Relaxed structures from a DFT study of Cl substituting for Ni at the Σ9 (221)[1-10] symmetric tilt grain boundary in CsCl-type NiAl

They can include metastable forms and reference structures, such as a clean host or a free molecule. Learned potentials proposed many of the starting structures, and made any amorphous part.

A periodic cell (Al84ClNi83), relaxed in r2SCAN with the first 21 atoms held:
168
Lattice="6.075 6.075 0 -6.075 6.075 0 0 0 27.7289" pbc="T T T"
Al -4.05 4.291 0.31
Al 0 4.291 0.31
Al 4.05 4.291 0.31
Ni 0 2.107 1.282
Ni -4.05 6.519 1.345
Ni 0 6.519 1.345
Ni 4.05 6.519 1.345
Ni -2.025 8.182 1.282
Ni 2.025 8.182 1.282
Ni -2.025 4.365 26.165
Ni 2.025 4.366 26.165
Ni 0 10.44 26.165
Ni -4.05 5.968 26.339
Ni 0 5.968 26.339
Ni 4.05 5.968 26.339
Al -2.025 2.268 27.45
Al 2.025 2.268 27.45
Al 0 8.343 27.45
Al 0 0.327 27.491
Al -2.025 6.402 27.491
Al 2.025 6.402 27.491
Al -2.025 5.551 2.265
Al 2.024 5.55 2.265
Al -0.001 11.623 2.265
Al -2.024 2.712 2.744
Al 2.022 2.713 2.744
Ni -4.051 4.182 2.727
Ni -0.003 4.183 2.725
Ni 4.047 4.181 2.728
Al -0.001 8.787 2.743
Ni -0.002 1.539 3.641
Ni -2.03 7.623 3.638
Ni 2.027 7.621 3.637
Al -4.05 6.222 3.99
Al -0.001 6.225 3.987
Al 4.048 6.222 3.99
Ni -2.025 4.762 4.509
Ni 2.021 4.762 4.51
Ni -0.003 10.835 4.512
Al -0.002 3.47 5.008
Al -2.03 9.547 5.017
Al 2.025 9.547 5.014
Ni -2.025 2.113 5.422
Ni 2.02 2.112 5.422
Ni -0.002 8.195 5.409
Al -0.003 0.743 5.931
Al -2.027 6.826 5.926
Al 2.023 6.826 5.925
Ni -4.049 5.488 6.384
Ni -0.002 5.487 6.377
Ni 4.043 5.489 6.387
Al -2.028 4.126 6.878
Al 2.021 4.124 6.879
Al -0.005 10.202 6.883
Ni -0.005 2.76 7.355
Ni -2.036 8.844 7.373
Ni 2.026 8.847 7.368
Al -4.056 7.501 7.82
Al -0.005 7.516 7.79
Al 4.045 7.503 7.82
Ni -0.009 0.064 8.332
Ni -2.03 6.14 8.323
Ni 2.021 6.139 8.322
Al -0.005 4.775 8.737
Al -4.058 4.793 8.753
Al 4.044 4.792 8.755
Ni -2.036 3.481 9.256
Ni 2.025 3.476 9.257
Ni -0.008 9.56 9.262
Al -0.007 2.044 9.731
Al -2.033 8.119 9.749
Al 2.019 8.122 9.741
Ni -4.06 6.748 10.134
Ni 4.042 6.75 10.137
Ni -0.004 6.752 10.05
Al -2.044 5.519 10.867
Al 2.03 5.513 10.869
Al -0.008 11.6 10.916
Ni -0.006 4.033 11.029
Ni -2.017 10.123 11.053
Ni 2.003 10.123 11.053
Al -0.007 8.759 11.537
Al -2.024 2.706 11.553
Al 2.012 2.703 11.557
Ni -0.01 1.727 12.273
Ni -0.008 6.068 12.322
Ni 2.018 7.771 12.319
Ni -2.025 7.788 12.363
Ni -4.069 6.136 12.488
Ni 4.055 6.132 12.488
Al -3.822 3.864 13.441
Al 3.812 3.878 13.451
Al -0.002 3.796 13.574
Al -2.007 5.766 13.642
Al 1.981 5.788 13.649
Al -0.008 12.003 13.694
Al -0.057 7.543 13.997
Al -4.01 7.894 14.163
Al 4 7.887 14.16
Cl 0.124 9.539 14.872
Ni -2.08 3.994 15.172
Ni 2.07 4.001 15.173
Ni -4.04 5.703 15.215
Ni 4.052 5.675 15.215
Ni -0.005 5.59 15.314
Al -2.032 6.652 16.139
Al -0.003 0.612 16.179
Al 2.034 6.621 16.15
Al -0.004 3.383 16.647
Ni -4.068 8.005 16.618
Ni 0.006 8.014 16.588
Ni 4.058 7.994 16.61
Al -2.138 9.473 16.852
Al 2.148 9.462 16.888
Ni -1.954 4.612 17.543
Ni -0.003 10.663 17.539
Ni 1.952 4.591 17.558
Al -4.045 5.963 17.879
Al 0 5.989 17.922
Al 4.041 5.957 17.881
Ni -0.006 1.33 18.434
Ni -2.027 7.405 18.398
Ni 2.023 7.401 18.398
Al -2.022 2.629 18.917
Al 2.017 2.622 18.924
Al -0.002 8.698 18.908
Ni -2.027 10.061 19.338
Ni 2.02 10.069 19.343
Ni -0.003 3.968 19.351
Al -2.026 5.337 19.846
Al -0.004 11.406 19.84
Al 2.021 5.335 19.85
Ni -4.064 6.657 20.292
Ni -0.003 6.676 20.301
Ni 4.058 6.663 20.286
Al -0.002 1.941 20.802
Al -2.03 8.018 20.785
Al 2.026 8.019 20.784
Ni -2.022 3.291 21.278
Ni 2.019 3.289 21.284
Ni -0.003 9.369 21.272
Al -4.051 4.628 21.726
Al -0.002 4.632 21.726
Al 4.046 4.63 21.724
Ni -2.026 5.988 22.244
Ni 2.021 5.989 22.245
Ni -0.003 12.058 22.254
Al -4.051 7.33 22.663
Al -0.002 7.336 22.666
Al 4.048 7.332 22.66
Ni -0.001 2.57 23.183
Ni -2.029 8.645 23.176
Ni 2.025 8.644 23.175
Al -2.026 3.982 23.654
Al 2.023 3.984 23.656
Al -0.002 10.053 23.654
Ni -4.052 5.341 24.027
Ni -0.003 5.34 24.032
Ni 4.048 5.344 24.025
Al -0.001 0.515 24.759
Al -2.027 6.592 24.756
Al 2.023 6.592 24.756
Ni -4.052 8.054 24.966
Ni -0.004 8.053 24.968
Ni 4.048 8.053 24.965
Al -0.001 3.29 25.514
Al -2.026 9.368 25.509
Al 2.024 9.366 25.51

A periodic cell (Al84ClNi83), relaxed in r2SCAN with the first 21 atoms held:
168
Lattice="6.075 6.075 0 -6.075 6.075 0 0 0 27.7289" pbc="T T T"
Al -4.05 4.291 0.31
Al 0 4.291 0.31
Al 4.05 4.291 0.31
Ni 0 2.107 1.282
Ni -4.05 6.519 1.345
Ni 0 6.519 1.345
Ni 4.05 6.519 1.345
Ni -2.025 8.182 1.282
Ni 2.025 8.182 1.282
Ni -2.025 4.365 26.165
Ni 2.025 4.366 26.165
Ni 0 10.44 26.165
Ni -4.05 5.968 26.339
Ni 0 5.968 26.339
Ni 4.05 5.968 26.339
Al -2.025 2.268 27.45
Al 2.025 2.268 27.45
Al 0 8.343 27.45
Al 0 0.327 27.491
Al -2.025 6.402 27.491
Al 2.025 6.402 27.491
Al -2.024 5.592 2.281
Al 2.025 5.591 2.282
Al 0 11.67 2.28
Al -2.026 2.744 2.735
Al 2.025 2.744 2.738
Ni -4.051 4.211 2.729
Ni -0.003 4.209 2.737
Ni 4.05 4.211 2.733
Al 0.001 8.819 2.734
Ni -0.004 1.605 3.66
Ni -2.02 7.678 3.656
Ni 2.026 7.674 3.655
Al -4.048 6.274 3.994
Al 0.001 6.271 4.003
Al 4.052 6.273 4.001
Ni -2.023 4.825 4.527
Ni 2.024 4.825 4.531
Ni 0.001 10.901 4.522
Al 0.002 3.54 5.039
Al -2.024 9.617 5.032
Al 2.028 9.614 5.023
Ni -2.022 2.183 5.431
Ni 2.028 2.184 5.417
Ni -0.003 8.263 5.418
Al 0.004 0.823 5.948
Al -2.019 6.899 5.945
Al 2.026 6.896 5.938
Ni -4.038 5.56 6.391
Ni 0.003 5.562 6.418
Ni 4.052 5.565 6.408
Al -2.017 4.205 6.908
Al 2.027 4.208 6.91
Al 0.003 10.286 6.895
Ni 0.005 2.858 7.4
Ni -2.023 8.938 7.385
Ni 2.031 8.925 7.363
Al -4.045 7.589 7.811
Al 0.001 7.607 7.819
Al 4.057 7.605 7.833
Ni 2.028 6.269 8.331
Ni -0.012 0.161 8.358
Ni -2 6.235 8.356
Al -4.042 4.881 8.744
Al 0.013 4.888 8.799
Al 4.045 4.888 8.784
Ni 2.029 3.535 9.29
Ni -2.015 3.587 9.314
Ni 0.013 9.661 9.278
Al 0.007 2.164 9.78
Al -2.029 8.245 9.764
Al 2.032 8.256 9.765
Ni -4.036 6.848 10.1
Ni -0.017 6.923 10.138
Ni 4.052 6.897 10.154
Al 2.016 5.601 10.743
Al -1.992 5.638 10.878
Al 0.004 11.713 10.855
Ni 0.052 4.147 11.129
Ni -4.036 4.205 11.077
Ni 3.986 4.162 11.109
Al 2.036 2.755 11.631
Al -2.038 2.855 11.636
Al -0.004 8.985 11.58
Ni -0.037 1.752 12.337
Ni -1.942 7.824 12.327
Ni -4.025 6.297 12.441
Ni 0.024 6.205 12.506
Ni 4.132 6.195 12.47
Cl 1.736 7.685 13.252
Al -4.002 4.005 13.533
Al 2.107 5.376 13.459
Al -0.026 3.831 13.61
Al -1.911 9.896 13.584
Al 0.062 11.855 13.648
Al -2.031 5.797 13.659
Al -4.041 7.892 14.216
Al -1.689 1.777 14.259
Al -0.407 7.866 14.351
Ni -2.065 3.946 15.121
Ni 2.025 3.976 15.219
Ni 4.065 5.64 15.171
Ni 0.012 10.068 15.172
Ni -4.047 5.644 15.255
Ni -0.069 5.595 15.27
Al 2.015 6.492 16.117
Al 0.003 0.456 16.196
Al -2.055 6.549 16.218
Al -0.017 3.311 16.634
Ni -4.056 7.946 16.649
Ni 4.022 7.915 16.612
Al -2.02 9.408 16.641
Al 2.017 9.393 16.622
Ni 0.013 7.921 16.655
Ni -2.031 4.462 17.519
Ni 2.014 4.457 17.578
Ni 0 10.536 17.558
Al -4.058 5.879 17.913
Al -0.007 5.864 17.902
Al 4.041 5.866 17.884
Ni -0.011 1.262 18.425
Ni -2.024 7.348 18.44
Ni 2.02 7.303 18.397
Al -2.037 2.537 18.911
Al 2.018 2.535 18.947
Al 0.004 8.615 18.942
Ni -0.011 3.892 19.333
Ni -2.028 9.975 19.336
Ni 2.027 9.97 19.314
Al -2.032 5.257 19.828
Al 2.018 5.258 19.848
Al -0.001 11.336 19.841
Ni -4.049 6.596 20.312
Ni -0.009 6.591 20.299
Ni 4.045 6.593 20.286
Al -0.007 1.875 20.8
Al -2.027 7.955 20.808
Al 2.02 7.95 20.787
Ni -2.031 3.231 21.269
Ni 2.021 3.231 21.295
Ni -0.005 9.309 21.289
Al -4.053 4.565 21.72
Al -0.007 4.567 21.724
Al 4.046 4.573 21.726
Ni -2.032 5.926 22.242
Ni 2.018 5.93 22.24
Ni -0.003 12.002 22.245
Al -4.053 7.276 22.678
Al -0.005 7.278 22.672
Al 4.045 7.28 22.665
Ni -0.002 2.521 23.183
Ni -2.03 8.599 23.188
Ni 2.021 8.596 23.18
Al -2.028 3.936 23.65
Al 2.022 3.943 23.659
Al -0.003 10.015 23.657
Ni -4.051 5.285 24.038
Ni -0.008 5.29 24.037
Ni 4.047 5.296 24.037
Al 2.021 6.562 24.75
Al 0 0.486 24.751
Al -2.028 6.56 24.751
Ni -4.052 8.033 24.973
Ni -0.005 8.032 24.971
Ni 4.047 8.03 24.967
Al -0.001 3.26 25.522
Al -2.026 9.337 25.523
Al 2.024 9.332 25.522

A slab (Al84ClNi83), relaxed in r2SCAN with the first 21 atoms held:
168
Lattice="6.075 6.075 0 -6.075 6.075 0 0 0 39.63" pbc="T T F"
Ni -2.024 4.349 16.581
Ni 2.026 4.349 16.581
Ni 0.001 10.424 16.581
Ni -4.049 5.957 16.733
Ni 0.001 5.957 16.733
Ni 4.051 5.957 16.733
Al -2.024 2.251 17.849
Al 2.026 2.251 17.849
Al 0.001 8.326 17.849
Al 0.001 0.313 17.891
Al -2.024 6.388 17.891
Al 2.026 6.388 17.891
Al -4.049 4.27 18.435
Al 0.001 4.27 18.435
Al 4.051 4.27 18.435
Ni 0.001 2.087 19.417
Ni -2.024 8.162 19.417
Ni 2.026 8.162 19.417
Ni -4.049 6.499 19.472
Ni 0.001 6.499 19.472
Ni 4.051 6.499 19.472
Al 0.005 0.611 6.496
Al -2.02 6.686 6.496
Al 2.03 6.686 6.496
Ni -4.044 8.021 7.013
Ni 0.005 8.021 7.013
Ni 4.056 8.021 7.013
Al 0.005 3.305 7.236
Al -2.02 9.38 7.236
Al 2.03 9.38 7.236
Ni -2.02 4.578 7.86
Ni 2.03 4.578 7.86
Ni 0.005 10.653 7.86
Al -4.046 5.937 8.208
Al 0.004 5.937 8.208
Al 4.054 5.937 8.208
Ni 0.004 1.226 8.837
Ni -2.021 7.301 8.837
Ni 2.029 7.301 8.837
Al -2.022 2.575 9.283
Al 2.028 2.575 9.283
Al 0.003 8.65 9.283
Ni 0.004 3.941 9.694
Ni -2.021 10.016 9.694
Ni 2.029 10.016 9.694
Al -2.022 5.278 10.21
Al 2.028 5.278 10.21
Al 0.003 11.353 10.21
Ni -4.047 6.619 10.672
Ni 0.003 6.619 10.672
Ni 4.053 6.619 10.672
Al 0.002 1.908 11.177
Al -2.023 7.982 11.177
Al 2.027 7.982 11.177
Ni -2.023 3.258 11.645
Ni 2.027 3.258 11.644
Ni 0.002 9.333 11.645
Al -4.048 4.591 12.102
Al 0.002 4.591 12.102
Al 4.052 4.591 12.102
Ni -2.024 5.954 12.623
Ni 2.026 5.954 12.623
Ni 0.001 12.029 12.623
Al -4.048 7.307 13.047
Al 0.002 7.307 13.047
Al 4.051 7.307 13.047
Ni 0.001 2.54 13.568
Ni -2.024 8.615 13.568
Ni 2.026 8.615 13.568
Al -2.024 3.953 14.038
Al 2.026 3.953 14.038
Al 0.001 10.028 14.038
Ni -4.05 5.317 14.409
Ni 0 5.316 14.409
Ni 4.05 5.316 14.409
Al 0 0.492 15.147
Al -2.024 6.567 15.147
Al 2.026 6.566 15.147
Ni -4.05 8.033 15.359
Ni 0 8.034 15.359
Ni 4.05 8.034 15.359
Al 0.001 3.279 15.898
Al -2.024 9.354 15.897
Al 2.026 9.354 15.897
Al -2.025 5.57 20.412
Al 2.026 5.574 20.412
Al 0.001 11.645 20.412
Al -2.023 2.722 20.873
Al 2.025 2.721 20.872
Ni -4.05 4.188 20.869
Ni 0.001 4.19 20.867
Ni 4.048 4.19 20.867
Al -0.001 8.797 20.873
Ni 0.003 1.576 21.796
Ni -2.028 7.651 21.796
Ni 2.025 7.658 21.798
Al -4.049 6.248 22.139
Al 0.001 6.252 22.132
Al 4.051 6.252 22.132
Ni -2.025 4.801 22.664
Ni 2.025 4.802 22.66
Ni 0.002 10.876 22.664
Al 0 3.511 23.165
Al -2.023 9.586 23.164
Al 2.026 9.589 23.176
Ni -2.025 2.154 23.572
Ni 2.025 2.154 23.576
Ni 0 8.229 23.572
Al 0.002 0.791 24.09
Al -2.026 6.866 24.091
Al 2.026 6.871 24.09
Ni 0.002 5.533 24.53
Ni 4.048 5.533 24.53
Ni -4.05 5.536 24.55
Al -2.025 4.177 25.045
Al 2.025 4.182 25.038
Al 0.001 10.252 25.045
Ni 0.005 2.823 25.516
Ni -2.029 8.898 25.516
Ni 2.026 8.898 25.54
Al -4.05 7.561 25.995
Al -0.002 7.56 25.972
Al 4.053 7.56 25.972
Ni 0.008 0.127 26.497
Ni -2.03 6.202 26.497
Ni 2.026 6.206 26.499
Al -4.05 4.865 26.93
Al -0.006 4.854 26.913
Al 4.057 4.854 26.913
Ni -2.028 3.542 27.428
Ni 2.026 3.575 27.413
Ni 0.004 9.617 27.428
Al 0.005 2.125 27.885
Al -2.03 8.2 27.885
Al 2.025 8.191 27.912
Ni -0.01 6.823 28.285
Ni 4.06 6.823 28.285
Ni -4.05 6.828 28.369
Al -2.025 5.574 29.053
Al 2.025 5.61 29.073
Al 0 11.649 29.052
Ni -4.049 4.118 29.222
Ni -0.012 4.121 29.231
Ni 4.064 4.122 29.231
Al -2.014 2.772 29.733
Al 2.025 2.858 29.686
Al -0.011 8.847 29.733
Ni 0.046 1.698 30.376
Ni -2.071 7.773 30.376
Ni 2.025 7.847 30.469
Ni 0.009 6.19 30.601
Ni 4.043 6.191 30.6
Ni -4.048 6.125 30.719
Al -0.035 3.77 31.705
Al -1.989 9.845 31.705
Al 2.026 9.962 31.695
Al -2.022 5.867 31.892
Al -0.002 11.94 31.89
Al 2.026 5.996 31.967
Al -4.05 7.966 32.139
Al -0.045 7.869 32.262
Al 4.096 7.869 32.263
Ni 2.025 4.002 33.119
Ni -0.018 5.587 33.12
Ni 4.07 5.586 33.12
Ni -2.091 3.936 33.217
Ni 0.068 10.011 33.217
Cl 2.026 10.052 34.404

A slab (Al84ClNi83), relaxed in r2SCAN with the first 21 atoms held:
168
Lattice="6.075 6.075 0 -6.075 6.075 0 0 0 39.63" pbc="T T F"
Ni -2.024 4.349 16.581
Ni 2.026 4.349 16.581
Ni 0.001 10.424 16.581
Ni -4.049 5.957 16.733
Ni 0.001 5.957 16.733
Ni 4.051 5.957 16.733
Al -2.024 2.251 17.849
Al 2.026 2.251 17.849
Al 0.001 8.326 17.849
Al 0.001 0.313 17.891
Al -2.024 6.388 17.891
Al 2.026 6.388 17.891
Al -4.049 4.27 18.435
Al 0.001 4.27 18.435
Al 4.051 4.27 18.435
Ni 0.001 2.087 19.417
Ni -2.024 8.162 19.417
Ni 2.026 8.162 19.417
Ni -4.049 6.499 19.472
Ni 0.001 6.499 19.472
Ni 4.051 6.499 19.472
Cl -0.784 7.107 4.812
Al -2.177 6.577 6.449
Al -0.002 0.606 6.497
Al 2.143 6.638 6.513
Ni 0.049 7.992 6.94
Ni -4.063 8.016 7.046
Ni 4.065 8.019 7.019
Al -0.006 3.314 7.236
Al 2.026 9.382 7.237
Al -2.038 9.383 7.293
Ni -2.037 4.575 7.867
Ni 2.016 4.584 7.86
Ni -0.009 10.657 7.86
Al -4.084 5.923 8.237
Al -0.008 5.927 8.232
Al 4.069 5.939 8.254
Ni -2.022 7.282 8.744
Ni 0.001 1.243 8.843
Ni 1.998 7.298 8.807
Al -0.008 8.646 9.242
Al -2.037 2.571 9.289
Al 2.03 2.584 9.302
Ni -0.005 3.932 9.706
Ni -2.024 10.021 9.715
Ni 2.022 10.01 9.699
Al -2.026 5.279 10.211
Al 2.024 5.279 10.216
Al 0 11.352 10.218
Ni -4.041 6.62 10.667
Ni -0.001 6.62 10.665
Ni 4.056 6.623 10.69
Al 0.004 1.904 11.186
Al -2.02 7.974 11.151
Al 2.023 7.977 11.168
Ni -2.024 3.252 11.648
Ni 0.004 9.323 11.631
Ni 2.032 3.257 11.656
Al -4.049 4.589 12.102
Al 0.002 4.593 12.104
Al 4.056 4.59 12.108
Ni -2.023 5.955 12.618
Ni 2.031 5.954 12.628
Ni 0.005 12.026 12.639
Al -4.046 7.304 13.045
Al 0.001 7.305 13.041
Al 4.053 7.305 13.054
Ni 0.002 2.54 13.57
Ni -2.025 8.611 13.565
Ni 2.024 8.612 13.566
Al -2.024 3.954 14.037
Al 2.026 3.953 14.042
Al 0.002 10.023 14.033
Ni -4.052 5.316 14.408
Ni -0.001 5.32 14.41
Ni 4.05 5.311 14.413
Al -2.026 6.565 15.145
Al 2.026 6.566 15.148
Al 0 0.49 15.151
Ni -4.052 8.032 15.359
Ni -0.002 8.031 15.355
Ni 4.05 8.035 15.36
Al 0.001 3.28 15.898
Al -2.024 9.35 15.898
Al 2.025 9.354 15.897
Al -2.024 5.57 20.412
Al 2.026 5.57 20.412
Al 0 11.647 20.412
Al -2.025 2.721 20.875
Al 2.025 2.721 20.874
Ni -4.051 4.189 20.867
Ni -0.001 4.188 20.868
Ni 4.049 4.189 20.866
Al 0 8.796 20.873
Ni -0.001 1.578 21.799
Ni -2.026 7.65 21.795
Ni 2.024 7.65 21.795
Al -4.051 6.249 22.135
Al 0 6.248 22.136
Al 4.05 6.249 22.135
Ni -2.026 4.798 22.662
Ni 2.024 4.799 22.663
Ni -0.001 10.872 22.659
Al -0.001 3.511 23.172
Al -2.027 9.585 23.167
Al 2.025 9.585 23.167
Ni -2.026 2.152 23.578
Ni 2.022 2.152 23.577
Ni -0.002 8.227 23.571
Al -0.002 0.79 24.093
Al -2.027 6.865 24.09
Al 2.023 6.865 24.09
Ni -4.053 5.532 24.535
Ni -0.002 5.535 24.539
Ni 4.048 5.532 24.535
Al -2.025 4.179 25.045
Al 2.02 4.179 25.045
Al -0.003 10.253 25.039
Ni -0.003 2.823 25.532
Ni -2.032 8.897 25.52
Ni 2.026 8.898 25.521
Al -4.054 7.557 25.982
Al -0.003 7.566 25.975
Al 4.048 7.556 25.983
Ni -0.003 0.122 26.502
Ni -2.025 6.206 26.503
Ni 2.019 6.206 26.504
Al -4.048 4.855 26.909
Al -0.004 4.865 26.92
Al 4.04 4.855 26.909
Ni -2.02 3.546 27.43
Ni 2.012 3.546 27.43
Ni -0.004 9.636 27.423
Al -0.005 2.108 27.904
Al -2.034 8.203 27.89
Al 2.025 8.203 27.891
Ni -4.051 6.811 28.31
Ni 4.042 6.81 28.311
Ni -0.005 6.85 28.306
Al -2.025 5.586 29.087
Al 2.016 5.586 29.087
Al -0.004 11.665 29.088
Ni -4.038 4.134 29.213
Ni -0.003 4.112 29.21
Ni 4.032 4.134 29.213
Al -2.015 2.778 29.738
Al 2.007 2.778 29.739
Al -0.004 8.917 29.728
Ni -0.005 1.698 30.439
Ni -2.01 7.819 30.376
Ni 2.001 7.82 30.378
Ni -0.003 6.183 30.599
Ni -4.072 6.187 30.656
Ni 4.065 6.187 30.657
Al -2.162 9.884 31.648
Al 2.155 9.886 31.648
Al -0.003 3.844 31.655
Al -2.006 6.052 31.957
Al 1.999 6.052 31.959
Al -0.003 11.898 32.023
Al -0.006 7.957 32.224
Al -4.153 7.907 32.322
Al 4.144 7.907 32.322
Ni -1.97 4.048 33.123
Ni 1.961 4.047 33.123
Ni -3.969 5.616 33.122
Ni 3.963 5.616 33.122
Ni -0.003 5.666 33.14

A slab (Al84ClNi83), relaxed in r2SCAN with the first 21 atoms held:
168
Lattice="6.075 6.075 0 -6.075 6.075 0 0 0 39.63" pbc="T T F"
Ni -2.024 4.349 16.581
Ni 2.026 4.349 16.581
Ni 0.001 10.424 16.581
Ni -4.049 5.957 16.733
Ni 0.001 5.957 16.733
Ni 4.051 5.957 16.733
Al -2.024 2.251 17.849
Al 2.026 2.251 17.849
Al 0.001 8.326 17.849
Al 0.001 0.313 17.891
Al -2.024 6.388 17.891
Al 2.026 6.388 17.891
Al -4.049 4.27 18.435
Al 0.001 4.27 18.435
Al 4.051 4.27 18.435
Ni 0.001 2.087 19.417
Ni -2.024 8.162 19.417
Ni 2.026 8.162 19.417
Ni -4.049 6.499 19.472
Ni 0.001 6.499 19.472
Ni 4.051 6.499 19.472
Al 0.003 0.61 6.497
Al -2.022 6.685 6.497
Al 2.027 6.684 6.497
Ni -4.047 8.02 7.014
Ni 0.003 8.02 7.014
Ni 4.053 8.02 7.014
Al 0.002 3.303 7.236
Al -2.023 9.378 7.236
Al 2.027 9.378 7.236
Ni -2.023 4.577 7.86
Ni 2.027 4.577 7.86
Ni 0.002 10.651 7.86
Al -4.048 5.935 8.209
Al 0.002 5.935 8.209
Al 4.052 5.935 8.209
Ni 0.002 1.224 8.837
Ni -2.023 7.299 8.837
Ni 2.027 7.299 8.837
Al -2.024 2.574 9.284
Al 2.026 2.574 9.284
Al 0.001 8.649 9.284
Ni 0.001 3.939 9.694
Ni -2.024 10.014 9.694
Ni 2.026 10.014 9.694
Al -2.024 5.276 10.211
Al 2.026 5.276 10.211
Al 0.001 11.351 10.211
Ni -4.049 6.618 10.672
Ni 0.001 6.618 10.672
Ni 4.051 6.618 10.672
Al 0.001 1.906 11.177
Al -2.024 7.981 11.177
Al 2.026 7.981 11.177
Ni -2.025 3.257 11.645
Ni 2.026 3.257 11.645
Ni 0.001 9.332 11.645
Al -4.049 4.59 12.103
Al 0.001 4.59 12.102
Al 4.051 4.59 12.102
Ni -2.025 5.953 12.624
Ni 2.024 5.953 12.623
Ni 0 12.028 12.624
Al -4.05 7.306 13.047
Al 0 7.306 13.047
Al 4.05 7.306 13.047
Ni 0 2.539 13.568
Ni -2.025 8.614 13.568
Ni 2.025 8.614 13.568
Al -2.025 3.952 14.038
Al 2.025 3.952 14.038
Al 0 10.027 14.038
Ni -4.051 5.315 14.409
Ni -0.001 5.316 14.409
Ni 4.049 5.315 14.409
Al 0 0.491 15.147
Al -2.025 6.566 15.147
Al 2.025 6.566 15.147
Ni -4.051 8.033 15.359
Ni -0.001 8.033 15.359
Ni 4.049 8.033 15.359
Al 0.001 3.279 15.898
Al -2.024 9.353 15.898
Al 2.026 9.353 15.898
Al -2.025 5.571 20.412
Al 2.025 5.571 20.411
Al 0.001 11.647 20.412
Al -2.025 2.721 20.873
Al 2.024 2.721 20.873
Ni -4.051 4.188 20.868
Ni -0.002 4.189 20.867
Ni 4.049 4.189 20.866
Al 0 8.796 20.872
Ni -0.001 1.578 21.799
Ni -2.027 7.653 21.796
Ni 2.024 7.65 21.796
Al -4.051 6.25 22.134
Al -0.001 6.249 22.135
Al 4.05 6.25 22.135
Ni -2.026 4.798 22.663
Ni 2.024 4.801 22.661
Ni 0 10.873 22.661
Al -0.001 3.513 23.17
Al -2.027 9.588 23.168
Al 2.024 9.585 23.169
Ni -2.025 2.152 23.58
Ni 2.023 2.154 23.575
Ni -0.004 8.228 23.569
Al -0.001 0.791 24.092
Al -2.027 6.867 24.09
Al 2.023 6.867 24.091
Ni -4.051 5.533 24.535
Ni -0.005 5.537 24.537
Ni 4.049 5.537 24.538
Al -2.025 4.178 25.046
Al 2.021 4.183 25.04
Al -0.002 10.252 25.038
Ni -0.001 2.823 25.527
Ni -2.033 8.9 25.521
Ni 2.028 8.895 25.523
Al -4.053 7.557 25.978
Al -0.003 7.566 25.977
Al 4.05 7.558 25.993
Ni 0 0.122 26.499
Ni -2.027 6.205 26.504
Ni 2.023 6.21 26.504
Al -4.049 4.851 26.908
Al -0.001 4.863 26.918
Al 4.044 4.864 26.91
Ni 2.018 3.546 27.416
Ni -2.02 3.555 27.432
Ni -0.001 9.636 27.421
Al -0.006 2.113 27.897
Al -2.032 8.199 27.891
Al 2.027 8.203 27.9
Ni -4.056 6.806 28.3
Ni -0.004 6.84 28.305
Ni 4.052 6.813 28.348
Al -2.028 5.597 29.085
Al 2.019 5.586 29.058
Al -0.004 11.661 29.094
Ni -4.04 4.141 29.22
Ni 0.002 4.115 29.216
Ni 4.032 4.128 29.197
Al -2.014 2.805 29.734
Al 2.005 2.773 29.718
Al 0.002 8.903 29.716
Ni -0.017 1.705 30.416
Ni -2.014 7.837 30.398
Ni 2.023 7.823 30.407
Ni -0.01 6.185 30.603
Ni -4.076 6.204 30.656
Ni 4.069 6.15 30.699
Al -2.152 9.91 31.63
Al 0.027 3.822 31.694
Al 2.137 9.908 31.656
Al 1.989 5.925 31.858
Al -2.012 6.051 31.957
Al -0.008 11.93 32.03
Al 0.016 7.96 32.211
Al -4.148 7.937 32.304
Al 4.102 7.921 32.284
Ni -1.987 4.048 33.127
Ni -3.979 5.643 33.123
Ni -0.018 5.693 33.12
Ni 2.008 4.028 33.244
Ni 3.948 5.652 33.177
Cl 3.01 4.974 35.017
